Relaxed structures from a DFT study of the gas-phase ligand exchange Zn(CH3)2 + AlCl3 → Zn(CH3)Cl + Al(CH3)Cl2

They can include metastable forms and fragments. Learned potentials proposed many of the starting structures.

A free molecule (2 C, 6 H and 1 Zn atoms, singlet), relaxed in ωB97X-D3(BJ):
9
pbc="F F F"
Zn 0 0 0
C 1.632 -0.381 0.985
H 1.438 -0.472 2.067
H 2.092 -1.327 0.652
H 2.381 0.417 0.85
C -1.632 0.381 -0.985
H -1.877 -0.431 -1.69
H -1.541 1.311 -1.571
H -2.493 0.501 -0.307

The products' complex (1 Al, 2 C, 3 Cl, 6 H and 1 Zn atoms, singlet), relaxed in ωB97X-D3(BJ):
13
pbc="F F F"
Zn 0.867 1.117 -0.654
C 2.122 2.469 -1.264
H 2.932 2.016 -1.856
H 2.568 2.998 -0.407
H 1.606 3.212 -1.892
C -1.361 -2.261 1.621
H -2.232 -2.085 2.274
H -1.424 -3.301 1.261
H -0.452 -2.173 2.239
Al -1.341 -1.019 0.147
Cl -0.934 1.095 0.831
Cl 0.568 -1.165 -1.052
Cl -2.918 -0.903 -1.247
